Relaxed structures: SrCaAg2

One point defect at a time was put into SrCaAg2: Ca vacancy; Ag vacancy (next to 2 Ag, 6 Ca and 1 Sr). The perfect cell has 32 atoms. Its lattice was held, and the atoms relaxed.

SrCaAg2 (Pmma), relaxed in r2SCAN:
{"group": "Pmma", "cell": {"a": 4.699, "b": 4.276, "c": 11.639}, "sites": [["Ag", "2e", 0.25, 0, 0.5679], ["Ag", "2f", 0.25, 0.5, 0.0727], ["Ca", "2f", 0.25, 0.5, 0.3679], ["Sr", "2e", 0.25, 0, 0.8514]]}

SrCaAg2 (Pmma), relaxed in PBEsol:
{"group": "Pmma", "cell": {"a": 4.65, "b": 4.206, "c": 11.476}, "sites": [["Ag", "2e", 0.25, 0, 0.5683], ["Ag", "2f", 0.25, 0.5, 0.0729], ["Ca", "2f", 0.25, 0.5, 0.3665], ["Sr", "2e", 0.25, 0, 0.8521]]}

A neutral Ca vacancy in SrCaAg2 (Pmma), 32-atom cell, relaxed in r2SCAN:
{"group": "Fmm2", "cell": {"a": 9.397, "b": 17.105, "c": 23.277}, "sites": [["Ag", "4a", 0, 0, 0.277], ["Ag", "4a", 0, 0, 0.7886], ["Ag", "8b", 0.25, 0.25, 0.2155], ["Ag", "8c", 0, 0.1223, 0.0348], ["Ag", "8c", 0, 0.1268, 0.5322], ["Ag", "8c", 0, 0.2482, 0.7877], ["Ag", "8d", 0.2453, 0, 0.7128], ["Ag", "16e", 0.2486, 0.1299, 0.9669], ["Ca", "4a", 0, 0, 0.9342], ["Ca", "8b", 0.25, 0.25, 0.0668], ["Ca", "8c", 0, 0.2457, 0.9341], ["Ca", "8d", 0.2416, 0, 0.563], ["Sr", "8c", 0, 0.1251, 0.6759], ["Sr", "8c", 0, 0.1254, 0.1748], ["Sr", "16e", 0.2442, 0.1234, 0.326]]}

A neutral Ca vacancy in SrCaAg2 (Pmma), 32-atom cell, relaxed in PBEsol:
{"group": "Fmm2", "cell": {"a": 9.299, "b": 16.825, "c": 22.953}, "sites": [["Ag", "4a", 0, 0, 0.4618], ["Ag", "4a", 0, 0, 0.9725], ["Ag", "8b", 0.25, 0.25, 0.0345], ["Ag", "8c", 0, 0.1222, 0.2151], ["Ag", "8c", 0, 0.1263, 0.7177], ["Ag", "8c", 0, 0.2476, 0.4622], ["Ag", "8d", 0.2456, 0, 0.5374], ["Ag", "16e", 0.2488, 0.1295, 0.2834], ["Ca", "4a", 0, 0, 0.3165], ["Ca", "8b", 0.25, 0.25, 0.1828], ["Ca", "8c", 0, 0.2461, 0.3164], ["Ca", "8d", 0.2427, 0, 0.6862], ["Sr", "8c", 0, 0.1252, 0.5739], ["Sr", "8c", 0, 0.1256, 0.0749], ["Sr", "16e", 0.2437, 0.1232, 0.9243]]}

A neutral Ag vacancy (next to 2 Ag, 6 Ca and 1 Sr) in SrCaAg2 (Pmma), 32-atom cell, relaxed in r2SCAN:
{"group": "Fmm2", "cell": {"a": 9.397, "b": 17.105, "c": 23.277}, "sites": [["Ag", "4a", 0, 0, 0.9095], ["Ag", "8b", 0.25, 0.25, 0.3405], ["Ag", "8c", 0, 0.1245, 0.6611], ["Ag", "8c", 0, 0.1245, 0.1615], ["Ag", "8c", 0, 0.247, 0.409], ["Ag", "8d", 0.2476, 0, 0.8413], ["Ag", "16e", 0.2497, 0.1241, 0.5881], ["Ca", "8c", 0, 0.1208, 0.3103], ["Ca", "8c", 0, 0.1259, 0.8092], ["Ca", "16e", 0.2436, 0.127, 0.9408], ["Sr", "4a", 0, 0, 0.0504], ["Sr", "4a", 0, 0, 0.5498], ["Sr", "8b", 0.25, 0.25, 0.1994], ["Sr", "8c", 0, 0.2496, 0.5511], ["Sr", "8d", 0.2493, 0, 0.6994]]}

A neutral Ag vacancy (next to 2 Ag, 6 Ca and 1 Sr) in SrCaAg2 (Pmma), 32-atom cell, relaxed in PBEsol:
{"group": "Fmm2", "cell": {"a": 9.299, "b": 16.825, "c": 22.953}, "sites": [["Ag", "4a", 0, 0, 0.3403], ["Ag", "8b", 0.25, 0.25, 0.4097], ["Ag", "8c", 0, 0.1242, 0.5889], ["Ag", "8c", 0, 0.1245, 0.0884], ["Ag", "8c", 0, 0.2474, 0.8408], ["Ag", "8d", 0.2489, 0, 0.4086], ["Ag", "16e", 0.2496, 0.124, 0.662], ["Ca", "8c", 0, 0.1213, 0.9405], ["Ca", "8c", 0, 0.1257, 0.4414], ["Ca", "16e", 0.2439, 0.1272, 0.3086], ["Sr", "4a", 0, 0, 0.1992], ["Sr", "4a", 0, 0, 0.7001], ["Sr", "8b", 0.25, 0.25, 0.051], ["Sr", "8c", 0, 0.2498, 0.6986], ["Sr", "8d", 0.2494, 0, 0.5508]]}
